Relaxed crystal structures

Sc2Pd6H (P4/mmm), relaxed in r2SCAN:
{"group": "P4/mmm", "cell": {"a": 4.002, "c": 7.974}, "sites": [["Sc", "2g", 0, 0, 0.2574], ["Pd", "2e", 0, 0.5, 0.5], ["Pd", "2f", 0, 0.5, 0], ["Pd", "2h", 0.5, 0.5, 0.2525], ["H", "1c", 0.5, 0.5, 0]]}

Pd5H4 (I4/m), relaxed in r2SCAN:
{"group": "I4/m", "cell": {"a": 6.489, "c": 4.03}, "sites": [["Pd", "2b", 0, 0, 0.5], ["Pd", "8h", 0.2998, 0.103, 0], ["H", "8h", 0.2262, 0.3777, 0]]}

NaPd3H (Pm-3m), relaxed in r2SCAN:
{"group": "Pm-3m", "cell": {"a": 4.031}, "sites": [["Na", "1a", 0, 0, 0], ["Pd", "3c", 0, 0.5, 0.5], ["H", "1b", 0.5, 0.5, 0.5]]}

YbPd3H (Pm-3m), relaxed in r2SCAN:
{"group": "Pm-3m", "cell": {"a": 4.116}, "sites": [["Yb", "1a", 0, 0, 0], ["Pd", "3c", 0, 0.5, 0.5], ["H", "1b", 0.5, 0.5, 0.5]]}

CaPd7H2 (Fm-3m), relaxed in r2SCAN:
{"group": "Fm-3m", "cell": {"a": 8.07}, "sites": [["Ca", "4a", 0, 0, 0], ["Pd", "4b", 0.5, 0.5, 0.5], ["Pd", "24d", 0, 0.25, 0.25], ["H", "8c", 0.25, 0.25, 0.25]]}

NaPd7H2 (Fm-3m), relaxed in r2SCAN:
{"group": "Fm-3m", "cell": {"a": 7.974}, "sites": [["Na", "4a", 0, 0, 0], ["Pd", "4b", 0.5, 0.5, 0.5], ["Pd", "24d", 0, 0.25, 0.25], ["H", "8c", 0.25, 0.25, 0.25]]}
